Relaxed crystal structures

Sr2TmSbO6 (P21/c), relaxed in r2SCAN:
{"group": "P2_1/c", "cell": {"a": 5.783, "b": 5.812, "c": 10.01, "beta": 125.12}, "sites": [["Sr", "4e", 0.2569, 0.0284, 0.7505], ["Tm", "2a", 0, 0, 0], ["Sb", "2d", 0.5, 0, 0.5], ["O", "4e", 0.1928, 0.0159, 0.2625], ["O", "4e", 0.2663, 0.706, 0.0362], ["O", "4e", 0.334, 0.2287, 0.0376]]}

SrLaAlGeO6 (F-43m), relaxed in r2SCAN:
{"group": "F-43m", "cell": {"a": 7.595}, "sites": [["Sr", "4c", 0.25, 0.25, 0.25], ["La", "4d", 0.75, 0.75, 0.75], ["Ge", "4a", 0, 0, 0], ["Al", "4b", 0.5, 0.5, 0.5], ["O", "24f", 0.2491, 0, 0]]}
